Relaxed structures from a DFT study of the aqueous equilibrium [Ce(H2O)9]⁴⁺ + C2H3O2⁻ ⇌ [Ce(C2H4O2)(OH)(H2O)7]³⁺ + H2O; ligand, in any protonation state: acetate

They can include metastable forms and fragments. Learned potentials proposed many of the starting structures.

A dissolved species (2 C, 1 Ce, 19 H and 10 O atoms, charge +3, singlet), relaxed in B3LYP-D4 in a continuum of water:
32
pbc="F F F"
Ce 0.223 0.454 0.214
O -0.721 -1.302 -0.656
C -0.57 -2.518 -1.124
C -1.842 -3.237 -1.462
O 0.552 -3.014 -1.269
H -2.485 -3.271 -0.568
H -1.634 -4.252 -1.82
H -2.382 -2.665 -2.233
O -0.262 2.892 0.426
O 2.063 -0.948 -0.575
O -1.909 1.172 -0.935
O 0.486 -1.387 1.888
O 0.519 1.067 -2.165
O -1.589 0.492 1.9
O 2.413 1.678 0.006
O 1.148 1.213 2.418
H 0.338 3.38 1.015
H -0.28 3.39 -0.41
H 2.735 -1.134 0.102
H 1.67 -1.828 -0.841
H -2.421 1.897 -0.539
H -2.536 0.443 -1.076
H 1.153 -1.181 2.564
H 0.721 -2.258 1.529
H -0.245 1.54 -2.535
H 1.312 1.563 -2.426
H -1.697 -0.35 2.372
H -2.473 0.746 1.589
H 2.997 1.358 -0.701
H 2.347 2.639 -0.116
H 1.87 1.861 2.376
H 0.501 1.563 3.053

A dissolved species (2 C, 1 Ce, 17 H and 9 O atoms, charge +3, singlet), relaxed in B3LYP-D4 in a continuum of water:
29
pbc="F F F"
Ce 0.195 -0.326 0.156
O -0.997 1.717 -0.169
C -0.451 1.968 -1.292
C -0.84 3.151 -2.108
O 0.426 1.133 -1.696
H -0.005 3.473 -2.743
H -1.189 3.966 -1.461
H -1.675 2.841 -2.761
O 1.14 1.504 1.505
O -1.86 -0.708 -1.178
O 1.344 -1.228 2.165
O 0.856 -1.841 -1.673
O 2.612 -0.242 -0.276
O -1.516 -0.1 1.903
O -0.597 -2.62 0.662
H 0.549 2.237 1.743
H -1.448 -2.89 0.278
H 3.173 0.211 0.377
H -2.696 -0.575 -0.701
H 1.062 -1.402 -2.516
H -1.492 -0.729 2.644
H 0.775 -1.453 2.921
H 1.907 -2.006 2.011
H 3.051 -1.087 -0.474
H 1.611 1.246 2.315
H -0.623 -2.895 1.594
H -1.938 -1.562 -1.635
H 0.247 -2.567 -1.887
H -1.621 0.783 2.296

A dissolved species (2 C, 1 Ce, 21 H and 11 O atoms, charge +3, singlet), relaxed in B3LYP-D4 in a continuum of water:
35
pbc="F F F"
Ce -0.183 0.422 -0.071
O 0.792 -1.485 0.365
C 1.079 -2.428 1.223
C 1.795 -3.617 0.652
O 0.774 -2.331 2.419
H 1.17 -4.068 -0.135
H 2.73 -3.281 0.177
H 2.011 -4.357 1.433
O -1.159 -1.507 -1.621
O 0.861 0.093 -2.341
O 2.312 0.697 0.065
O 0.365 2.618 -1.2
O -2.036 0.99 -1.693
O -2.25 -0.802 0.705
O 0.721 2.302 1.556
O -0.38 0.048 2.372
O -1.866 2.13 0.781
H -1.588 -2.179 -1.065
H -0.435 -1.973 -2.069
H 0.257 0.267 -3.082
H 1.654 0.626 -2.517
H 2.805 -0.103 -0.182
H 2.685 1.419 -0.468
H 0.217 2.66 -2.159
H -0.105 3.381 -0.825
H -1.947 1.778 -2.252
H -2.125 0.228 -2.292
H -3.055 -0.596 0.201
H -2.442 -0.559 1.626
H 1.66 2.517 1.433
H 0.248 3.149 1.519
H 0.043 -0.831 2.586
H 0.159 0.745 2.785
H -2.044 2.042 1.732
H -2.724 2.007 0.342

A dissolved species (2 C, 1 Ce, 15 H and 8 O atoms, charge +3, singlet), relaxed in B3LYP-D4 in a continuum of water:
26
pbc="F F F"
Ce 0.138 0.328 0.102
O -2.035 -0.451 -0.238
C -1.681 -1.482 -0.91
C -2.669 -2.497 -1.364
O -0.431 -1.607 -1.128
H -2.814 -3.206 -0.53
H -3.634 -2.021 -1.583
H -2.284 -3.048 -2.231
O -0.128 -0.115 2.461
O 1.83 0.126 -1.687
O 1.939 1.665 0.989
O -0.034 2.14 -1.458
O -1.309 2.083 1.032
O 1.692 -1.421 0.859
H -0.386 0.595 3.072
H 0.51 -0.68 2.928
H 2.737 0.353 -1.418
H 1.886 -0.752 -2.1
H 2.481 1.296 1.708
H 2.553 2.081 0.359
H 0.655 2.305 -2.123
H -0.433 2.994 -1.223
H -0.897 2.728 1.631
H -2.13 1.791 1.465
H 1.898 -2.102 0.196
H 2.548 -1.102 1.192

A dissolved species (2 C, 1 Ce, 19 H and 10 O atoms, charge +3, singlet), relaxed in B3LYP-D4 in a continuum of water:
32
pbc="F F F"
Ce 0.205 -0.161 0.079
O -0.939 1.63 -1.032
C -2.076 1.056 -1.033
C -3.299 1.739 -1.539
O -2.117 -0.118 -0.542
H -3.747 2.284 -0.69
H -3.039 2.467 -2.32
H -4.029 1.005 -1.905
O -0.928 1.271 1.78
O 1.307 -0.725 2.255
O 0.064 -1.129 -2.198
O 2.583 -0.972 -0.197
O -1.393 -1.359 1.649
O 1.502 1.071 -1.799
O 1.634 1.703 0.967
O 0.443 -2.671 -0.007
H -1.095 -2.029 2.285
H 2.465 1.185 -1.753
H 2.231 2.158 0.352
H 0.754 -0.625 3.048
H 1.369 -2.966 -0.017
H 2.857 -1.119 -1.118
H -1.309 0.734 2.495
H 0.175 -2.093 -2.24
H 2.181 1.422 1.719
H 1.671 -1.625 2.294
H 1.131 1.943 -2.01
H 0.728 -0.732 -2.787
H 3.238 -0.36 0.177
H -2.199 -1.705 1.233
H -0.006 -3.22 0.656
H -0.362 1.941 2.196

A dissolved species (2 C, 1 Ce, 17 H and 9 O atoms, charge +3, singlet), relaxed in B3LYP-D4 in a continuum of water:
29
pbc="F F F"
Ce -0.304 0.455 1.003
O -0.45 0.252 -1.428
C 0.018 -0.448 -2.327
C -0.292 -0.246 -3.771
O 0.848 -1.422 -1.982
H -1.045 0.541 -3.892
H 0.637 0.036 -4.294
H -0.645 -1.193 -4.209
O 2.095 0.009 0.336
O 1.091 1.297 2.872
O 0.835 2.476 0.094
O -0.071 -2.025 0.703
O -0.986 -0.595 3.132
O -1.614 1.978 1.364
O -2.515 -0.575 0.509
H 2.142 -0.639 -0.389
H -3.181 0.01 0.112
H -0.284 -0.918 3.722
H 1.562 0.64 3.413
H -1.986 2.621 0.733
H 1.57 2.305 -0.517
H 0.366 -2.199 -0.151
H 2.641 -0.354 1.053
H 1.17 -1.941 -2.743
H 0.28 3.151 -0.328
H -2.505 -1.382 -0.032
H 0.479 -2.454 1.379
H -1.616 -1.33 3.038
H 1.76 1.948 2.602

A dissolved species (2 C, 1 Ce, 17 H and 9 O atoms, charge +3, singlet), relaxed in B3LYP-D4 in a continuum of water:
29
pbc="F F F"
Ce -0.079 -0.013 0.435
O 0.423 1.091 -1.648
C 0.167 0.062 -2.346
C 0.332 0.041 -3.825
O -0.218 -0.979 -1.707
H 1.324 -0.39 -4.044
H 0.289 1.058 -4.235
H -0.429 -0.605 -4.284
O 0.545 -2.383 0.682
O -2.217 -1.25 0.49
O 2.311 -0.232 -0.159
O 1.192 -0.268 2.54
O 0.74 2.229 0.936
O -1.379 0.528 2.478
O -1.954 1.369 -0.389
H -2.722 1.47 0.198
H 1.379 2.309 1.665
H 2.833 0.587 -0.182
H 0.725 -0.635 3.309
H 0.445 -2.756 1.574
H -2.336 0.658 2.368
H -2.471 -1.61 -0.376
H 2.066 -0.69 2.522
H 2.849 -0.89 0.311
H -1.061 1.284 3.001
H 0.103 -3.002 0.076
H 1.088 2.764 0.203
H -1.724 2.262 -0.695
H -2.219 -2.007 1.102

A dissolved species (2 C, 1 Ce, 17 H and 9 O atoms, charge +3, singlet), relaxed in B3LYP-D4 in a continuum of water:
29
pbc="F F F"
Ce -0.106 0.54 -0.685
O 1.129 -0.463 1.15
C 1.422 -1.588 1.586
C 2.157 -1.778 2.869
O 1.081 -2.688 0.964
H 2.838 -2.637 2.802
H 2.696 -0.863 3.14
H 1.411 -1.998 3.652
O -2.106 2.01 -0.355
O -0.251 -1.956 -1.272
O -1.493 0.281 -2.71
O 0.555 2.253 0.95
O -1.803 -0.688 0.671
O 1.672 0.141 -1.607
O 0.261 2.595 -2.012
H 0.574 -2.492 0.125
H -2.954 1.612 -0.615
H -2.23 2.329 0.555
H 0.214 -2.199 -2.091
H -1.145 -2.335 -1.344
H -2.21 -0.374 -2.669
H -1.885 1.092 -3.075
H 0.582 2.001 1.888
H 0.144 3.132 0.91
H -2.287 -0.153 1.321
H -1.527 -1.495 1.136
H 2.325 -0.548 -1.394
H 1.182 2.884 -2.125
H -0.246 3.385 -1.763

A dissolved species (2 C, 1 Ce, 19 H and 10 O atoms, charge +3, singlet), relaxed in B3LYP-D4 in a continuum of water:
32
pbc="F F F"
Ce -0.67 0.165 0.042
O 1.4 -0.901 -0.731
C 2.544 -0.588 -1.091
C 3.533 -1.596 -1.572
O 2.976 0.648 -1.055
H 4.075 -1.209 -2.446
H 3.033 -2.543 -1.806
H 4.27 -1.761 -0.768
O -1.906 2.362 -0.367
O -3.11 -0.313 -0.183
O -1.552 -1.466 1.807
O -0.672 0.516 -1.983
O 0.992 2.117 0.02
O -1.269 1.351 2.222
O 1.106 -0.078 1.844
O -1.011 -2.194 -0.818
H 2.283 1.264 -0.68
H -2.268 2.433 -1.265
H -2.643 2.562 0.232
H -3.657 0.399 -0.553
H -3.54 -0.584 0.646
H -1.411 -2.377 1.498
H -1.123 -1.41 2.676
H -0.183 0.022 -2.663
H 1.234 2.454 0.9
H 0.681 2.885 -0.489
H -2.171 1.175 2.537
H -1.185 2.319 2.195
H 1.576 -0.927 1.853
H 0.752 0.045 2.74
H -0.27 -2.468 -1.384
H -1.813 -2.303 -1.354

A dissolved species (2 C, 1 Ce, 15 H and 8 O atoms, charge +3, singlet), relaxed in B3LYP-D4 in a continuum of water:
26
pbc="F F F"
Ce -0.161 -0.248 0.36
O 0.481 1.823 -0.521
C 1.13 1.334 -1.51
C 1.79 2.207 -2.517
O 1.153 0.062 -1.594
H 1.057 2.4 -3.319
H 2.658 1.697 -2.956
H 2.073 3.167 -2.066
O 0.499 0.679 2.506
O -1.846 -0.256 -1.375
O -0.136 -2.514 -0.574
O 2.062 -1.054 0.92
O -1.911 1.326 1.033
O -1.444 -1.579 1.914
H -2.124 2.051 0.42
H -1.795 -1.147 2.712
H -0.2 1.094 3.04
H 2.494 -1.61 0.249
H 0.379 -2.62 -1.392
H -2.768 -0.058 -1.135
H 1.051 0.166 3.121
H -1.871 -1.008 -1.991
H -2.761 0.947 1.317
H 2.182 -1.508 1.773
H 0.168 -3.214 0.029
H -2.159 -2.135 1.556

A dissolved species with 12 outer waters (2 C, 1 Ce, 43 H and 22 O atoms, charge +3, singlet), relaxed in B3LYP-D4 in a continuum of water:
68
pbc="F F F"
Ce -0.172 -1.039 -0.251
O -1.623 -2.691 -0.706
C -1.741 -3.964 -0.94
C -3.127 -4.527 -0.782
O -0.773 -4.668 -1.27
H -3.439 -4.408 0.268
H -3.156 -5.588 -1.061
H -3.83 -3.95 -1.401
O -0.297 1.317 -0.235
O 1.112 -2.812 -1.356
O -2.399 -0.187 -1.247
O 0.179 -2.812 1.394
O -0.202 -0.603 -2.654
O -1.802 -0.56 1.633
O 2.188 -0.357 -0.852
O 1.104 -0.056 1.736
H -0.251 1.902 0.569
H -0.653 1.89 -0.957
H 1.962 -3.008 -0.904
H 0.551 -3.636 -1.345
H -2.918 0.383 -0.626
H -2.932 -0.987 -1.376
H 0.972 -2.728 1.974
H -0.61 -3.023 1.957
H -0.912 0.021 -2.878
H 0.635 -0.286 -3.089
H -1.312 -0.194 2.387
H -2.486 0.125 1.403
H 2.315 -0.226 -1.826
H 2.442 0.503 -0.428
H 1.65 0.713 1.452
H 1.737 -0.731 2.091
O -1.137 3.361 -1.727
H -1.79 3.656 -1.049
H -1.571 3.435 -2.59
O -0.317 3.048 1.82
H 0.447 3.643 1.772
H -0.217 2.547 2.67
O 3.532 -2.589 0.005
H 4.417 -2.788 -0.334
H 3.306 -1.685 -0.315
O -3.576 1.242 0.718
H -3.331 2.203 0.695
H -4.522 1.194 0.92
O 2.622 1.922 0.512
H 3.529 2.185 0.727
H 2.24 2.649 -0.038
O 2.597 2.833 -3.579
H 3.531 3.083 -3.636
H 2.277 3.215 -2.726
O -2.188 -3.137 2.64
H -2.338 -2.202 2.383
H -2.215 -3.141 3.609
O 1.555 3.801 -1.205
H 0.586 3.752 -1.381
H 1.745 4.737 -1.039
O 0.153 1.428 3.946
H -0.608 1.01 4.377
H 0.5 0.755 3.32
O -2.603 3.763 0.555
H -3.075 4.546 0.876
H -1.813 3.649 1.139
O 2.197 0.183 -3.49
H 2.382 1.159 -3.579
H 2.696 -0.269 -4.186
O 2.569 -2.189 2.499
H 3.082 -2.389 3.295
H 3.123 -2.426 1.715

A dissolved species with 12 outer waters (2 C, 1 Ce, 43 H and 22 O atoms, charge +3, singlet), relaxed in B3LYP-D4 in a continuum of water:
68
pbc="F F F"
Ce -0.642 -0.598 -0.63
O -1.956 -2.291 -1.404
C -1.951 -3.569 -1.613
C -3.195 -4.141 -2.237
O -0.97 -4.279 -1.316
H -4.061 -3.904 -1.6
H -3.109 -5.227 -2.367
H -3.364 -3.657 -3.212
O -0.874 1.765 -0.397
O 0.803 -2.154 -1.887
O -2.947 0.198 -1.424
O -0.225 -2.611 0.804
O -0.71 0.075 -2.989
O -2.245 -0.563 1.227
O 1.603 0.428 -1.169
O 0.692 -0.084 1.395
H -1.208 2.177 0.449
H -1.238 2.243 -1.178
H 1.745 -2.16 -1.58
H 0.463 -3.066 -1.781
H -3.435 0.737 -0.761
H -3.47 -0.608 -1.556
H 0.709 -2.674 1.117
H -0.374 -3.401 0.24
H -1.062 0.993 -3.075
H 0.174 0.071 -3.43
H -1.854 -0.58 2.135
H -2.907 0.168 1.21
H 1.772 0.441 -2.145
H 1.792 1.346 -0.857
H 0.95 0.867 1.563
H 0.204 -0.347 2.219
O 2.391 -2.285 1.575
H 2.766 -2.532 2.434
H 2.07 -1.362 1.671
O 1.269 2.433 2.03
H 1.78 2.794 1.273
H 1.813 2.488 2.846
O 2.299 2.998 -0.447
H 1.804 3.677 -0.934
H 3.233 3.186 -0.629
O 3.595 -1.935 -3.772
H 3.683 -2.005 -2.798
H 4.492 -1.77 -4.098
O -0.304 1.546 5.091
H -0.854 2.304 4.84
H 0.621 1.839 4.929
O 3.348 -1.763 -0.966
H 3.009 -0.846 -0.899
H 3.232 -2.117 -0.057
O 1.879 0.175 -3.852
H 2.525 -0.576 -3.926
H 2.212 0.887 -4.418
O -4.015 1.473 0.759
H -4.954 1.467 1.004
H -3.682 2.352 1.001
O -1.418 2.827 1.977
H -0.444 2.774 2.141
H -1.805 2.152 2.556
O 2.343 2.335 4.558
H 2.649 3.138 5.011
H 3.021 1.666 4.744
O -1.648 2.675 -2.842
H -2.585 2.819 -3.048
H -1.173 3.405 -3.271
O -0.837 -0.593 3.542
H -0.676 0.18 4.149
H -0.749 -1.395 4.077

A dissolved species with 12 outer waters (2 C, 1 Ce, 43 H and 22 O atoms, charge +3, singlet), relaxed in B3LYP-D4 in a continuum of water:
68
pbc="F F F"
Ce 0.437 -0.843 -1.287
O 2.695 -1.865 -1.601
C 3.77 -1.518 -2.113
C 4.831 -2.494 -2.499
O 4.054 -0.26 -2.346
H 5.106 -2.336 -3.553
H 4.485 -3.522 -2.343
H 5.73 -2.301 -1.893
O -0.876 0.984 -2.317
O -1.895 -1.38 -0.62
O -1.198 -1.874 1.945
O 0.513 -1.158 -3.332
O 2.064 0.998 -1.188
O -0.318 0.818 0.581
O 1.328 -1.403 0.947
O 0.242 -3.249 -1.129
H 3.315 0.331 -1.994
H -1.748 1.116 -1.869
H -0.389 1.845 -2.26
H -2.475 -0.579 -0.681
H -1.798 -1.586 0.351
H -1.419 -2.77 2.294
H -1.516 -1.24 2.606
H 0.046 -0.543 -3.924
H 2.367 1.089 -0.237
H 1.667 1.874 -1.476
H -1.273 0.761 0.73
H -0.161 1.782 0.438
H 0.515 -1.554 1.492
H 1.781 -0.599 1.296
H 1.08 -3.733 -1.19
H -0.427 -3.859 -0.675
O 0.712 3.132 -1.89
H 0.387 3.481 -1.028
H 1.01 3.892 -2.446
O -0.241 3.577 0.607
H -1.185 3.479 0.869
H 0.301 3.558 1.427
O -2.887 2.838 1.069
H -2.907 2.287 1.898
H -3.58 3.506 1.182
O -2.819 1.248 3.271
H -3.248 0.397 3.094
H -1.864 1.033 3.396
O -0.096 0.844 3.369
H -0.011 0.642 2.41
H 0.31 0.096 3.833
O 2.755 0.964 1.379
H 3.703 0.911 1.576
H 2.41 1.736 1.889
O -1.768 -4.448 2.677
H -2.634 -4.632 3.076
H -1.126 -4.912 3.238
O -3.216 1 -0.934
H -3.201 1.694 -0.225
H -4.08 1.063 -1.367
O 1.462 2.994 2.727
H 0.914 2.33 3.208
H 1.865 3.559 3.404
O -1.513 -4.875 -0.091
H -2.332 -4.519 -0.51
H -1.635 -4.761 0.877
O -3.488 -3.533 -1.466
H -4.369 -3.437 -1.074
H -3.011 -2.707 -1.231
O 1.564 5.156 -3.521
H 2.367 5.602 -3.206
H 0.919 5.872 -3.637

A dissolved species with 12 outer waters (2 C, 1 Ce, 43 H and 22 O atoms, charge +3, singlet), relaxed in B3LYP-D4 in a continuum of water:
68
pbc="F F F"
Ce 0.06 -0.3 0.395
O 2.313 -1.271 -0.483
C 3.422 -0.83 -0.801
C 4.495 -1.695 -1.38
O 3.732 0.439 -0.676
H 5.476 -1.419 -0.97
H 4.524 -1.518 -2.469
H 4.275 -2.752 -1.194
O -1.562 1.62 -0.168
O -2.161 -1.219 0.088
O -0.814 -1.725 2.495
O 0.04 -0.281 -1.665
O 1.535 1.674 0.022
O -0.44 1.16 2.447
O 1.882 -0.477 2.08
O 0.183 -2.792 0.02
H 2.935 0.961 -0.338
H -2.042 1.501 -1.025
H -2.259 1.627 0.53
H -2.624 -1.249 -0.787
H -2.828 -1.199 0.81
H -0.568 -2.644 2.303
H -0.355 -1.48 3.33
H 0.454 -0.99 -2.24
H 1.527 2.292 0.794
H 1.361 2.263 -0.778
H -1.405 1.373 2.466
H 0.029 2.029 2.382
H 2.637 -1.115 2.014
H 1.608 -0.471 3.022
H 1.095 -2.931 -0.288
H -0.395 -3.064 -0.737
O -1.273 -3.395 -2.221
H -1.981 -2.726 -2.365
H -1.678 -4.26 -2.383
O -2.805 1.333 -2.604
H -2.014 1.549 -3.155
H -3.499 1.96 -2.859
O 0.927 3.449 1.961
H 0.352 3.98 1.359
H 1.402 4.066 2.537
O -3.499 -1.137 2.469
H -4.162 -1.741 2.834
H -2.617 -1.477 2.741
O 3.986 -2.194 2.105
H 3.973 -2.843 1.384
H 4.82 -1.714 1.981
O -3.108 1.521 2.091
H -3.689 2.164 2.522
H -3.446 0.622 2.318
O 1.114 3.366 -1.955
H 0.612 2.867 -2.64
H 0.441 3.89 -1.47
O -0.303 1.636 -3.568
H -0.108 0.905 -2.928
H 0.014 1.328 -4.431
O 0.511 -0.396 4.472
H 0.568 -0.255 5.428
H 0.078 0.393 4.078
O 0.96 -2.199 -3.286
H 1.763 -2.593 -2.912
H 0.228 -2.804 -3.023
O -0.719 4.261 -0.049
H -1.115 3.357 -0.097
H -1.464 4.881 -0.042
O -3.176 -1.349 -2.394
H -3.109 -0.383 -2.602
H -4.112 -1.582 -2.496
